Relaxed point defects in Na2ZrO3 (C2/c)

Each is one defect in a periodic cell, named by the atoms that it adds and removes. Nearby atoms may have rearranged, and its site needn't be the most stable one. Unless it was free, the lattice is the bulk crystal's, which may come from another functional.

One O vacancy (Na20O29Zr10, charge +2), loosely relaxed in r2SCAN:
59
Lattice="0 9.5102 0 8.2065 0 -4.9455 -6.6086 4.7551 -5.2592" pbc="T T T"
Zr 1.067 10.619 -9.15
Na 0.949 6.992 -8.999
Na 0.987 13.604 -8.924
O 2.235 5.451 -7.667
O -1.036 7.101 -7.675
O -0.154 9.87 -7.73
O 1.957 11.894 -7.693
O -1.348 13.579 -7.672
O 4.863 7.166 -7.573
O 4.574 4.121 -7.507
Na -3.143 7.186 -6.506
Zr -3.056 13.415 -6.454
Na -0.054 5.441 -6.446
Na -0.071 11.914 -6.43
Na 5.781 2.51 -6.286
Zr 2.871 3.913 -6.307
Na 5.831 5.524 -6.34
Zr 5.745 8.733 -6.346
Na -3.286 10.293 -6.304
Na 2.766 10.305 -6.325
Na 2.938 7.132 -6.25
Zr -0.311 8.502 -6.22
O -4.819 13.6 -5.288
O -5.185 7.135 -5.21
O 0.817 7.138 -5.154
O -1.951 8.819 -5.218
O -2.128 11.882 -5.179
O 1.134 4.082 -5.144
O -2.498 5.423 -5.103
O 4.001 8.877 -5.146
O -5.396 10.159 -5.127
O 3.75 2.386 -5.04
O 7.062 4.151 -5.03
O 6.704 7.191 -5.011
O 0.433 10.103 -5.018
O 6.354 0.678 -4.939
O 3.488 5.386 -4.931
Na -3.987 8.726 -4.113
Na -1.201 4.04 -3.916
Zr -4.248 5.596 -3.932
Na -4.184 11.828 -3.907
Zr 4.635 0.858 -3.753
Na 1.725 2.269 -3.793
Na 4.877 4.02 -3.797
Na -1.283 6.973 -3.783
Na 4.608 7.091 -3.784
Na 1.745 8.741 -3.826
Zr -1.233 10.453 -3.824
Zr 1.742 5.557 -3.743
O -3.024 10.207 -2.729
O 2.922 0.639 -2.568
O -0.354 2.386 -2.563
O -0.014 5.418 -2.604
O 2.632 7.108 -2.511
O -0.702 8.871 -2.523
O 2.294 4.083 -2.399
Na 0.59 7.316 -1.365
Na 0.588 0.725 -1.292
Zr 0.543 3.86 -1.256

One O vacancy (Na20O29Zr10, charge +1, atomic moments summing to 0.3 μB), loosely relaxed in r2SCAN:
59
Lattice="0 9.5102 0 8.2065 0 -4.9455 -6.6086 4.7551 -5.2592" pbc="T T T"
Na 1.006 7.008 -8.959
Zr 1.02 10.515 -9.045
Na 1.019 13.557 -8.94
O -0.541 10.085 -7.759
O 2.245 5.418 -7.686
O -1.017 7.13 -7.687
O 1.936 11.879 -7.66
O -1.342 13.597 -7.651
O 4.9 7.147 -7.574
O 4.581 4.106 -7.504
Na -3.109 7.199 -6.495
Zr -3.066 13.409 -6.46
Na -0.06 5.476 -6.443
Na -3.199 10.276 -6.376
Na 2.807 10.251 -6.351
Na -0.104 11.962 -6.412
Na 5.802 2.495 -6.281
Zr 2.86 3.897 -6.321
Na 5.852 5.507 -6.326
Na 2.893 7.179 -6.298
Zr -0.246 8.59 -6.315
Zr 5.782 8.697 -6.325
O -4.813 13.604 -5.287
O 1.12 4.088 -5.153
O -5.146 7.13 -5.229
O -1.905 8.836 -5.223
O -5.423 10.166 -5.15
O -2.152 11.885 -5.165
O -2.491 5.415 -5.104
O 0.788 7.138 -5.126
O 4.056 8.852 -5.115
O 3.755 2.369 -5.045
O 7.052 4.116 -5.008
O 3.457 5.395 -4.957
O 6.73 7.147 -4.984
O 0.462 10.145 -5.037
O 6.388 0.666 -4.927
Na -4.059 8.749 -4.052
Na -1.204 4.029 -3.912
Zr -4.228 5.6 -3.927
Na -4.209 11.804 -3.914
Zr 4.658 0.847 -3.754
Na 1.725 2.274 -3.797
Na 4.775 4.006 -3.785
Zr 1.717 5.592 -3.778
Na -1.258 7.005 -3.839
Na 1.75 8.749 -3.842
Zr -1.224 10.423 -3.844
Na 4.656 7.03 -3.743
O -2.995 10.189 -2.709
O 2.933 0.647 -2.572
O -0.349 2.38 -2.569
O -0.026 5.414 -2.613
O 2.624 7.121 -2.509
O -0.675 8.864 -2.515
O 2.294 4.092 -2.421
Na 0.594 0.731 -1.289
Zr 0.561 3.882 -1.252
Na 0.585 7.273 -1.31

One Zr vacancy (Na20O30Zr9, charge -4), loosely relaxed in r2SCAN:
59
Lattice="0 9.5102 0 8.2065 0 -4.9455 -6.6086 4.7551 -5.2592" pbc="T T T"
Na 1.029 7.066 -8.939
Na 1.027 13.355 -8.936
O 2.27 5.433 -7.708
O -1.037 7.101 -7.741
O 4.855 7.144 -7.607
O -0.992 10.133 -7.585
O -1.332 13.61 -7.633
O 4.649 4.151 -7.508
O 1.657 8.599 -7.373
O 2.07 12.08 -7.435
Na -3.075 7.274 -6.466
Zr -0.109 8.767 -6.546
Na -3.077 10.192 -6.465
Na -0.038 11.934 -6.528
Zr -3.076 13.37 -6.463
Na 5.823 2.424 -6.393
Na -0.064 5.532 -6.413
Na 2.684 10.278 -6.359
Zr 2.902 3.912 -6.322
Na 5.99 5.525 -6.263
Zr 5.763 8.67 -6.293
Na 2.844 7.179 -6.223
O -5.159 10.136 -5.345
O -4.822 13.612 -5.296
O 7.01 3.847 -5.242
O 1.131 4.122 -5.154
O -5.111 7.103 -5.192
O 6.595 7.324 -5.177
O -1.821 8.787 -5.19
O -2.172 11.922 -5.206
O -2.474 5.418 -5.102
O 4.015 8.905 -5.107
O 0.516 10.191 -5.07
O 3.811 2.389 -5.01
O 0.806 7.031 -4.964
O 6.397 0.677 -4.907
O 3.495 5.46 -4.892
Na 5.04 4.052 -3.97
Zr -4.211 5.652 -3.917
Na -1.223 7.054 -3.867
Zr -1.268 10.35 -3.91
Na -4.353 11.743 -3.944
Zr 4.669 0.897 -3.756
Na 1.681 2.296 -3.806
Na -1.24 3.995 -3.85
Zr 1.724 5.595 -3.763
Na 1.702 8.75 -3.825
Na 4.811 6.984 -3.724
Na -4.575 8.808 -3.706
O -3.037 10.219 -2.78
O -0.35 2.278 -2.708
O 2.933 0.663 -2.57
O -0.058 5.438 -2.601
O 2.276 4.031 -2.484
O 2.628 7.167 -2.465
O -0.673 8.879 -2.517
Na 0.531 0.781 -1.265
Zr 0.571 4.013 -1.123
Na 0.495 7.181 -1.141

One Zr vacancy (Na20O30Zr9, charge -3, atomic moments summing to 0.8 μB), loosely relaxed in r2SCAN:
59
Lattice="0 9.5102 0 8.2065 0 -4.9455 -6.6086 4.7551 -5.2592" pbc="T T T"
Na 1.029 7.05 -8.938
Na 1.028 13.352 -8.937
O 2.27 5.442 -7.704
O -1.021 7.103 -7.723
O -0.944 10.112 -7.575
O -1.331 13.602 -7.637
O 4.646 4.154 -7.505
O 1.67 8.618 -7.39
O 2.071 12.083 -7.427
Na -3.074 7.265 -6.466
Zr -0.089 8.689 -6.477
Na -3.076 10.21 -6.465
Na -0.024 11.934 -6.515
Zr -3.075 13.385 -6.466
Na 5.789 2.431 -6.38
Na -0.065 5.512 -6.419
Zr 2.9 3.924 -6.316
Na 5.977 5.54 -6.277
Zr 5.765 8.681 -6.299
Na 2.691 10.293 -6.344
Na 2.878 7.184 -6.239
O -5.207 10.113 -5.353
O -4.82 13.602 -5.293
O 6.996 3.867 -5.225
O -5.126 7.104 -5.211
O 6.593 7.33 -5.187
O -1.829 8.808 -5.207
O -2.16 11.912 -5.209
O 1.129 4.128 -5.139
O -2.477 5.417 -5.104
O 4.019 8.908 -5.112
O 0.52 10.178 -5.063
O 3.81 2.397 -4.998
O 0.795 7.068 -5.003
O 6.397 0.688 -4.913
O 3.487 5.475 -4.875
Na -1.241 3.998 -3.867
Na 5.004 4.044 -3.94
Zr -4.214 5.643 -3.917
Na -1.246 7.049 -3.865
Zr -1.26 10.359 -3.903
Na -4.358 11.75 -3.939
Zr 4.671 0.889 -3.755
Na 1.704 2.294 -3.809
Zr 1.718 5.602 -3.769
Na 1.703 8.754 -3.807
Na 4.815 6.994 -3.73
Na -4.547 8.799 -3.729
O -3.028 10.231 -2.797
O -0.338 2.313 -2.669
O -3.35 7.151 -2.673
O 2.935 0.663 -2.568
O -0.06 5.424 -2.61
O 2.286 4.05 -2.466
O 2.618 7.157 -2.463
O -0.672 8.882 -2.533
Na 0.528 0.756 -1.257
Zr 0.553 3.938 -1.188
Na 0.482 7.179 -1.155

One interstitial O atom (Na20O31Zr10, charge -2), loosely relaxed in r2SCAN:
61
Lattice="0 9.5102 0 8.2065 0 -4.9455 -6.6086 4.7551 -5.2592" pbc="T T T"
Na 1.02 7.002 -9.019
Na 1.142 13.546 -9.01
Zr 1.016 10.389 -8.945
O -1.047 7.042 -7.757
O -0.715 10.158 -7.763
O 2.315 5.444 -7.746
O 1.643 8.806 -7.651
O 1.958 11.911 -7.628
O -1.42 13.554 -7.639
O 4.641 4.125 -7.523
Na -3.036 10.162 -6.609
Na -3.072 7.217 -6.507
Na -0.081 12.015 -6.493
Zr 2.905 3.912 -6.37
Na 2.867 7.224 -6.366
Zr -0.067 8.585 -6.434
Zr -3.141 13.296 -6.436
Na -0.298 5.427 -6.305
Zr 5.854 8.725 -6.311
Na 2.754 10.231 -6.296
Na 5.762 2.461 -6.199
Na 5.751 5.564 -6.219
O 1.242 4.22 -5.317
O -1.825 8.827 -5.315
O -2.618 11.791 -5.296
O -4.872 13.648 -5.275
O -5.017 7.173 -5.176
O 0.674 9.855 -5.153
O 3.753 2.368 -5.061
O -2.473 5.38 -5.128
O 0.785 7.03 -5.14
O 4.063 8.825 -5.138
O -5.469 10.206 -5.117
O 6.965 4.182 -4.979
O 3.539 5.422 -4.984
O 6.743 7.164 -4.966
O 6.376 0.624 -4.87
O -0.343 2.467 -4.41
Zr -4.194 5.678 -3.961
Zr -1.195 10.413 -3.98
Na 1.714 2.272 -3.876
Zr 1.701 5.567 -3.854
Na -1.229 7.05 -3.869
Na -4.19 8.827 -3.919
Na -4.28 11.771 -3.891
Na 4.756 3.977 -3.797
Na 4.673 7.027 -3.764
Na 1.769 8.653 -3.836
Zr 4.622 0.807 -3.726
Na -1.515 3.993 -3.625
O -0.026 5.414 -2.651
O -2.956 10.207 -2.678
O 2.872 0.652 -2.61
O 2.587 7.08 -2.576
O -3.265 7.161 -2.644
O 2.271 4.038 -2.49
O -0.61 8.858 -2.503
O -0.422 2.413 -1.991
Na 0.74 0.756 -1.38
Zr 0.542 3.897 -1.252
Na 0.562 7.211 -1.281

One interstitial O atom (Na20O31Zr10, charge -1, atomic moments summing to 0.9 μB), loosely relaxed in r2SCAN:
61
Lattice="0 9.5102 0 8.2065 0 -4.9455 -6.6086 4.7551 -5.2592" pbc="T T T"
Na 1.022 7.009 -9.032
Na 1.061 13.528 -8.968
Zr 0.999 10.392 -8.939
O 2.294 5.431 -7.76
O -1.043 7.063 -7.764
O -0.724 10.163 -7.771
O -1.37 13.563 -7.651
O 1.629 8.818 -7.646
O 1.945 11.9 -7.639
O 4.617 4.111 -7.549
Na -3.016 10.201 -6.599
Na -3.074 7.224 -6.501
Zr -0.083 8.589 -6.452
Zr -3.107 13.322 -6.466
Zr 2.881 3.902 -6.396
Na 2.856 7.222 -6.379
Na -0.254 5.462 -6.337
Zr 5.821 8.679 -6.295
Na 2.763 10.235 -6.312
Na -0.104 11.99 -6.299
Na 5.701 2.455 -6.224
Na 5.717 5.533 -6.219
O 1.208 4.19 -5.309
O -1.839 8.823 -5.297
O -2.391 11.829 -5.288
O -4.837 13.616 -5.308
O -5.054 7.157 -5.214
O 0.584 9.957 -5.174
O 3.769 2.365 -5.079
O -2.474 5.393 -5.149
O 0.791 7.071 -5.144
O 4.062 8.821 -5.147
O -5.467 10.199 -5.149
O 6.986 4.177 -4.997
O 3.51 5.416 -4.999
O 6.725 7.157 -4.995
O 6.382 0.62 -4.903
O -0.165 2.465 -3.988
Zr -4.212 5.663 -3.984
Na 1.898 2.27 -3.852
Zr 1.708 5.578 -3.869
Na -1.246 7.019 -3.885
Na -4.23 8.796 -3.927
Zr -1.235 10.322 -3.928
Na -4.246 11.767 -3.946
Na 4.744 3.981 -3.808
Na 4.67 7.024 -3.758
Na 1.736 8.703 -3.849
Zr 4.658 0.807 -3.74
Na -1.543 4.01 -3.667
O -0.029 5.412 -2.664
O -3.281 7.142 -2.656
O -2.971 10.171 -2.713
O 2.909 0.639 -2.608
O 2.594 7.101 -2.57
O 2.28 4.066 -2.48
O -0.63 8.852 -2.535
O -0.517 2.398 -1.997
Na 0.713 0.752 -1.373
Zr 0.552 3.949 -1.266
Na 0.559 7.229 -1.294

One interstitial Na atom (Na21O30Zr10, charge +1), loosely relaxed in r2SCAN:
61
Lattice="0 9.5102 0 8.2065 0 -4.9455 -6.6086 4.7551 -5.2592" pbc="T T T"
Na 1.031 7.055 -8.874
Zr 0.998 10.34 -8.89
Na 0.875 13.496 -8.839
O 2.23 5.391 -7.735
O -1.066 7.135 -7.694
O -0.772 10.159 -7.739
O -1.329 13.621 -7.656
O 4.55 4.074 -7.553
O 1.901 11.887 -7.647
O 1.584 8.898 -7.435
Na 3.21 10.344 -6.699
Na -3.16 7.195 -6.537
Na -3.09 10.254 -6.502
Zr -3.077 13.406 -6.516
Zr 2.811 3.888 -6.358
Na 2.846 7.149 -6.433
Zr -0.25 8.66 -6.389
Na -0.13 11.981 -6.366
Na 5.787 2.489 -6.273
Na -0.195 5.524 -6.331
Na 5.764 5.459 -6.261
Zr 5.808 8.552 -6.285
O -4.838 13.622 -5.382
O 1.084 4.107 -5.173
O -2.503 5.416 -5.164
O -5.158 7.126 -5.235
O -1.942 8.845 -5.214
O 4.16 8.836 -5.159
O -2.209 11.901 -5.181
O 3.738 2.347 -5.071
O -5.479 10.13 -5.115
O 7.011 4.079 -4.996
O 3.419 5.403 -5.003
O 6.694 7.096 -4.957
O 0.79 7.205 -5.032
O 0.357 10.161 -4.96
O 6.419 0.663 -4.921
Na 2.173 9.084 -4.895
Na -4.073 8.72 -4.067
Zr -4.25 5.584 -3.976
Na -4.269 11.82 -4.013
Na -1.312 7.012 -3.869
Zr -1.357 10.438 -3.85
Zr 4.716 0.88 -3.773
Na 1.66 2.28 -3.802
Na -1.318 4.035 -3.845
Na 4.651 4.006 -3.778
Zr 1.691 5.602 -3.807
Na 4.648 7.016 -3.751
Na 1.162 8.66 -3.139
O 2.9 0.553 -2.739
O -3.317 7.092 -2.654
O -3.036 10.162 -2.706
O -0.411 2.391 -2.551
O -0.045 5.424 -2.612
O 2.605 7.111 -2.518
O -0.755 8.87 -2.466
O 2.262 4.087 -2.443
Zr 0.532 3.891 -1.256
Na 0.284 0.79 -1.061
Na 0.527 7.152 -1.144

One interstitial Zr atom (Na20O30Zr11, charge +4), loosely relaxed in r2SCAN:
61
Lattice="0 9.5102 0 8.2065 0 -4.9455 -6.6086 4.7551 -5.2592" pbc="T T T"
Na 1.015 7.116 -9.009
Zr 1.056 10.476 -9.023
Na 1.084 13.6 -8.958
O -0.701 10.228 -7.86
O -1.029 7.222 -7.754
O 2.266 5.533 -7.72
O 1.959 11.942 -7.687
O 1.632 8.903 -7.635
O -1.325 13.713 -7.585
O 4.502 4.175 -7.498
Na 0.155 5.628 -6.654
Na -0.082 12.004 -6.555
Na -3.064 7.267 -6.515
Zr -0.095 8.783 -6.549
Zr -3.083 13.417 -6.549
Zr 2.838 3.876 -6.358
Na 2.84 7.327 -6.362
Na -3.116 10.277 -6.398
Na 2.85 10.309 -6.359
Na 5.764 2.448 -6.175
Zr 5.841 8.788 -6.181
Na 5.44 5.702 -5.938
O -4.732 4.205 -5.302
O -5.108 7.211 -5.257
O 1.192 4.204 -5.215
O 7.071 4.23 -5.226
O -1.821 8.743 -5.167
O -5.381 10.208 -5.208
O -2.15 11.924 -5.179
O 0.618 7.203 -5.055
O 4.104 8.898 -5.121
O 0.436 10.24 -5.115
O 3.745 2.431 -5.044
O 3.449 5.535 -5.003
O 6.768 7.235 -4.977
O 6.443 0.728 -4.899
O -2.311 5.615 -4.924
Na -0.764 4.018 -4.567
Zr -4.27 5.639 -3.929
Zr -1.228 7.138 -3.901
Na 1.762 8.858 -3.908
Zr -1.238 10.535 -3.897
Na -4.192 11.842 -3.932
Na 1.736 2.331 -3.841
Zr 1.816 5.691 -3.836
Na -4.258 8.834 -3.818
Zr 4.675 0.951 -3.714
Na 4.568 4.07 -3.714
Na 4.707 7.135 -3.703
O -0.09 5.698 -2.853
O -0.331 2.469 -2.658
O -3.059 7.166 -2.735
O -2.905 10.228 -2.687
O 2.941 0.711 -2.555
Na -1.673 4.263 -2.611
O -0.645 8.755 -2.626
O 2.279 4.201 -2.484
O 2.666 7.227 -2.504
Na 0.646 0.775 -1.386
Zr 0.7 3.891 -1.178
Na 0.625 7.292 -1.247

O in place of one Na atom (Na19O31Zr10, charge +1), loosely relaxed in r2SCAN:
60
Lattice="0 9.5102 0 8.2065 0 -4.9455 -6.6086 4.7551 -5.2592" pbc="T T T"
O 1.022 4.515 -8.939
Na 1.033 7.212 -8.931
Zr 1.024 10.443 -8.932
O 1.892 5.334 -8.022
O -0.703 10.187 -7.76
O -1.046 7.151 -7.703
O 4.885 7.143 -7.552
O 1.978 11.814 -7.568
O -1.401 13.621 -7.574
O 4.404 4.169 -7.521
O 1.624 8.874 -7.549
Na 0.007 5.497 -6.528
Na -3.071 7.272 -6.455
Zr -3.08 13.315 -6.451
Zr -0.105 8.695 -6.379
Na -3.092 10.232 -6.443
Na -0.113 12.004 -6.446
Na 5.808 2.53 -6.289
Zr 2.816 3.732 -6.284
Na 5.711 5.44 -6.258
Na 2.862 7.307 -6.284
Zr 5.849 8.483 -6.304
Na 2.931 10.195 -6.321
O -4.754 13.615 -5.33
O 1.089 4.078 -5.175
O -5.1 7.151 -5.216
O -1.852 8.862 -5.191
O -5.447 10.188 -5.156
O 7.042 4.117 -5.052
O -2.478 5.422 -5.085
O 3.398 5.42 -5.06
O 0.82 7.142 -5.116
O 4.251 8.925 -5.072
O -2.187 11.88 -5.14
O 3.768 2.384 -5.041
O 6.683 7.061 -5.025
O 0.47 10.178 -5.009
O 6.768 0.585 -4.588
Zr -4.186 5.606 -4.058
Na -1.099 4.011 -3.987
Na -1.222 7.006 -3.901
Na -4.216 8.801 -3.909
Na -4.251 11.808 -3.911
Na 1.673 2.254 -3.756
Zr 1.724 5.62 -3.817
Zr -1.272 10.377 -3.834
Na 4.643 4.046 -3.725
Na 4.704 7.057 -3.73
Na 1.546 8.766 -3.654
Zr 4.634 0.854 -3.593
O 2.932 0.668 -2.567
O -0.014 5.425 -2.644
O -2.945 10.171 -2.589
O -0.363 2.383 -2.536
O 2.311 4.106 -2.463
O 2.641 7.123 -2.512
O -0.637 8.831 -2.479
Zr 0.56 3.938 -1.275
Na 0.569 7.251 -1.203
Na 0.469 0.737 -1.137

O in place of one Na atom (Na19O31Zr10, charge +3), loosely relaxed in r2SCAN:
60
Lattice="0 9.5102 0 8.2065 0 -4.9455 -6.6086 4.7551 -5.2592" pbc="T T T"
O 1.116 4.473 -8.993
Na 1.019 7.238 -8.928
Zr 1.021 10.472 -8.929
O 1.699 5.23 -8.025
O -0.697 10.18 -7.759
O -1.035 7.125 -7.724
O 4.901 7.134 -7.565
O 1.964 11.823 -7.564
O -1.406 13.624 -7.581
O 4.338 4.197 -7.527
O 1.638 8.874 -7.541
Na -3.081 10.223 -6.45
Zr -3.075 13.253 -6.461
Na -0.177 5.52 -6.36
Na -3.076 7.308 -6.45
Zr -0.08 8.698 -6.374
Na -0.127 11.996 -6.433
Na 5.769 2.565 -6.326
Na 2.881 7.317 -6.265
Zr 5.87 8.454 -6.345
Na 2.981 10.189 -6.347
Zr 2.794 3.704 -6.25
Na 5.657 5.434 -6.223
O -4.754 13.625 -5.322
O 1.072 4.091 -5.17
O -5.135 7.115 -5.171
O -1.838 8.866 -5.193
O -5.457 10.181 -5.153
O 7.017 4.123 -5.052
O -2.446 5.444 -5.098
O 3.402 5.412 -5.06
O 0.831 7.144 -5.116
O 4.329 8.961 -5.065
O -2.196 11.884 -5.137
O 3.758 2.379 -5.03
O 6.693 7.066 -5.028
O 0.47 10.186 -5.013
O 6.945 0.461 -4.562
Zr -4.103 5.628 -4.067
Na -1.099 4.011 -3.981
Na -1.194 7.033 -3.883
Na -4.244 8.806 -3.893
Na -4.257 11.806 -3.907
Na 1.661 2.277 -3.766
Zr 1.727 5.637 -3.835
Zr -1.275 10.4 -3.827
Na 4.671 4.044 -3.733
Na 4.702 7.052 -3.738
Na 1.535 8.763 -3.667
Zr 4.564 0.87 -3.568
O 2.893 0.683 -2.55
O -0.011 5.431 -2.645
O -2.942 10.169 -2.594
O -0.375 2.392 -2.534
O 2.292 4.11 -2.452
O 2.647 7.129 -2.514
O -0.621 8.848 -2.483
Na 0.642 0.765 -1.302
Zr 0.53 3.952 -1.282
Na 0.574 7.24 -1.214

O in place of one Na atom (Na19O31Zr10, charge -1), loosely relaxed in r2SCAN:
60
Lattice="0 9.5102 0 8.2065 0 -4.9455 -6.6086 4.7551 -5.2592" pbc="T T T"
O 0.786 12.363 -9.368
Na 1.033 6.993 -8.935
Zr 1.085 10.378 -8.88
O -0.672 10.175 -7.756
O 2.282 5.453 -7.654
O -0.984 7.157 -7.689
O -1.367 13.661 -7.607
O 4.575 4.099 -7.528
O 1.661 8.855 -7.537
O 2.104 11.809 -7.429
Na 0.113 5.491 -6.594
Na -3.074 7.248 -6.461
Na -0.067 12.059 -6.521
Zr -3.068 13.473 -6.47
Zr 2.832 3.869 -6.366
Na 5.872 5.453 -6.407
Zr -0.104 8.632 -6.397
Zr 5.748 8.779 -6.357
Na -3.084 10.283 -6.448
Na 5.781 2.529 -6.316
Na 2.891 7.236 -6.302
Na 2.702 10.232 -6.109
O -4.772 13.657 -5.317
O -5.15 7.147 -5.229
O 6.528 7.052 -5.201
O -1.827 8.878 -5.243
O -5.43 10.173 -5.17
O -2.125 11.914 -5.182
O 1.111 4.119 -5.145
O -2.478 5.453 -5.082
O 0.808 7.15 -5.095
O 4.086 8.864 -5.09
O 6.362 0.746 -5.003
O 3.795 2.4 -4.974
O 7.054 4.106 -5.024
O 0.505 10.191 -5.036
O 3.451 5.436 -4.925
Na -1.101 4.056 -4.003
Zr -4.255 5.602 -3.936
Na -1.255 7.049 -3.87
Na -4.263 8.769 -3.918
Zr -1.226 10.441 -3.912
Na -4.251 11.826 -3.94
Na 1.741 2.304 -3.769
Na 4.754 4.04 -3.783
Zr 1.744 5.64 -3.791
Zr 4.711 0.87 -3.745
Na 4.703 7.075 -3.724
Na 1.564 8.779 -3.655
O -2.999 10.219 -2.771
O 2.942 0.691 -2.585
O -0.345 2.405 -2.576
O -0.028 5.439 -2.61
O -3.305 7.178 -2.641
O 2.612 7.154 -2.481
O -0.667 8.9 -2.521
O 2.307 4.117 -2.419
Zr 0.563 3.911 -1.267
Na 0.536 7.299 -1.164
Na 0.336 0.735 -1.057

O in place of one Na atom (Na19O31Zr10, charge -3), loosely relaxed in r2SCAN:
60
Lattice="0 9.5102 0 8.2065 0 -4.9455 -6.6086 4.7551 -5.2592" pbc="T T T"
Na 1.016 7.071 -9.003
Zr 1.159 10.864 -8.719
O 0.984 12.732 -7.916
O -0.645 10.243 -7.782
O 2.292 5.556 -7.716
O -0.997 7.153 -7.745
O 4.514 4.116 -7.608
O 1.616 8.865 -7.574
O -1.491 13.693 -7.606
O 2.823 11.317 -7.55
Zr 2.611 3.685 -6.737
Na 0.146 5.41 -6.739
Na -3.11 7.296 -6.498
Zr -0.08 8.632 -6.48
Na -3.076 10.274 -6.489
Zr -3.162 13.492 -6.526
Na 5.66 2.459 -6.389
Na 2.9 7.217 -6.305
Zr 5.893 8.637 -6.259
Na -0.306 12.064 -6.34
Na 5.629 5.486 -6.206
Na 2.632 10.062 -5.929
O -1.808 8.871 -5.306
O -4.836 13.679 -5.324
O 6.946 3.994 -5.192
O 1.142 4.059 -5.202
O 0.812 7.125 -5.174
O -5.146 7.227 -5.234
O -5.527 10.271 -5.2
O -2.149 11.897 -5.183
O -2.518 5.47 -5.126
O 6.724 7.117 -5.126
O 4.161 8.791 -5.1
O 0.531 10.171 -5.073
O 6.387 0.721 -4.991
O 3.747 2.311 -4.95
O 3.489 5.487 -4.943
Na -4.028 11.817 -4.103
Na 4.837 4.036 -3.928
Na -1.258 4.059 -3.921
Zr 1.798 5.547 -3.886
Zr -4.256 5.702 -3.944
Na -1.247 7.028 -3.931
Zr -1.213 10.374 -3.892
Zr 4.69 0.89 -3.79
Na 1.725 2.327 -3.772
Na 4.737 7.085 -3.704
Na 1.504 8.716 -3.67
Na -4.495 8.92 -3.696
O -2.854 10.113 -2.769
O -0.03 5.437 -2.691
O -3.3 7.174 -2.669
O 2.851 0.693 -2.615
O -0.349 2.376 -2.649
O 2.297 4.132 -2.452
O 2.611 7.16 -2.493
O -0.561 8.84 -2.54
Na 0.555 7.251 -1.294
Zr 0.447 4.012 -1.231
Na 0.363 0.804 -1.1

O in place of one Na atom (Na19O31Zr10, charge +2, atomic moments summing to 0.9 μB), loosely relaxed in r2SCAN:
60
Lattice="0 9.5102 0 8.2065 0 -4.9455 -6.6086 4.7551 -5.2592" pbc="T T T"
O 1.028 4.489 -8.927
Na 1.026 7.243 -8.926
Zr 1.024 10.445 -8.924
O 1.719 5.253 -8.024
O -0.708 10.182 -7.754
O -1.042 7.122 -7.726
O 4.899 7.131 -7.565
O 1.968 11.821 -7.565
O -1.401 13.623 -7.577
O 4.34 4.199 -7.533
O 1.643 8.872 -7.54
Na -3.077 7.31 -6.454
Zr -3.076 13.265 -6.456
Na -0.178 5.526 -6.359
Zr -0.082 8.716 -6.366
Na -3.082 10.222 -6.45
Na -0.112 11.995 -6.44
Na 5.782 2.562 -6.34
Zr 2.799 3.704 -6.252
Na 2.881 7.312 -6.261
Zr 5.861 8.456 -6.34
Na 2.982 10.186 -6.349
Na 5.675 5.431 -6.24
O -4.753 13.625 -5.333
O 1.072 4.09 -5.173
O -5.118 7.121 -5.181
O -1.851 8.861 -5.188
O -5.45 10.184 -5.156
O 7.02 4.118 -5.055
O -2.434 5.441 -5.097
O 3.402 5.411 -5.059
O 0.831 7.143 -5.114
O 4.318 8.954 -5.062
O -2.199 11.886 -5.142
O 3.761 2.374 -5.03
O 6.693 7.064 -5.03
O 0.479 10.187 -5.006
O 6.94 0.493 -4.567
Zr -4.114 5.627 -4.092
Na -1.089 4.001 -3.984
Na -1.193 7.032 -3.885
Na -4.225 8.798 -3.91
Na -4.265 11.812 -3.909
Na 1.651 2.277 -3.764
Zr 1.727 5.621 -3.816
Zr -1.273 10.376 -3.837
Na 4.675 4.041 -3.735
Na 4.712 7.053 -3.736
Na 1.54 8.757 -3.667
Zr 4.569 0.871 -3.559
O 2.884 0.686 -2.556
O -0.025 5.435 -2.646
O -2.948 10.167 -2.591
O -0.376 2.387 -2.537
O 2.305 4.108 -2.461
O 2.651 7.132 -2.507
O -0.62 8.844 -2.477
Na 0.634 0.77 -1.294
Zr 0.537 3.961 -1.287
Na 0.568 7.241 -1.212

O in place of one Na atom (Na19O31Zr10, charge -2, atomic moments summing to 0.9 μB), loosely relaxed in r2SCAN:
60
Lattice="0 9.5102 0 8.2065 0 -4.9455 -6.6086 4.7551 -5.2592" pbc="T T T"
Na 1.02 7.06 -8.98
Zr 1.089 10.661 -8.864
O 1.082 12.639 -7.981
O -0.682 10.213 -7.792
O 2.296 5.542 -7.695
O -1.004 7.153 -7.737
O 4.542 4.119 -7.585
O 1.61 8.865 -7.593
O -1.428 13.666 -7.628
O 2.633 11.432 -7.54
Na 0.107 5.452 -6.675
Zr 2.704 3.817 -6.589
Na -3.102 7.287 -6.497
Zr -0.095 8.637 -6.468
Na -3.073 10.274 -6.485
Zr -3.116 13.486 -6.519
Na 5.713 2.483 -6.353
Na -0.251 12.036 -6.364
Na 5.674 5.489 -6.252
Na 2.891 7.236 -6.317
Zr 5.872 8.642 -6.263
Na 2.629 10.091 -5.966
O -1.815 8.875 -5.284
O -4.808 13.672 -5.347
O 1.114 4.075 -5.198
O 0.814 7.136 -5.157
O -5.152 7.206 -5.238
O -5.479 10.251 -5.208
O -2.154 11.906 -5.187
O 7.015 4.134 -5.072
O -2.499 5.466 -5.134
O 6.684 7.095 -5.123
O 4.143 8.802 -5.108
O 0.509 10.175 -5.063
O 6.393 0.723 -4.991
O 3.764 2.342 -4.984
O 3.441 5.393 -5.026
Na -4.083 11.824 -4.06
Zr -4.244 5.677 -3.966
Na 4.8 4.03 -3.893
Na -1.246 4.057 -3.927
Zr 1.764 5.577 -3.863
Na -1.253 7.033 -3.922
Zr -1.246 10.381 -3.889
Zr 4.697 0.886 -3.794
Na 1.718 2.32 -3.777
Na -4.443 8.867 -3.753
Na 4.712 7.071 -3.729
Na 1.507 8.74 -3.662
O -2.908 10.146 -2.756
O -0.023 5.44 -2.685
O -3.304 7.167 -2.681
O 2.896 0.686 -2.627
O -0.369 2.406 -2.596
O 2.294 4.131 -2.45
O 2.625 7.142 -2.53
O -0.591 8.856 -2.538
Zr 0.488 3.982 -1.257
Na 0.563 7.27 -1.276
Na 0.352 0.789 -1.09
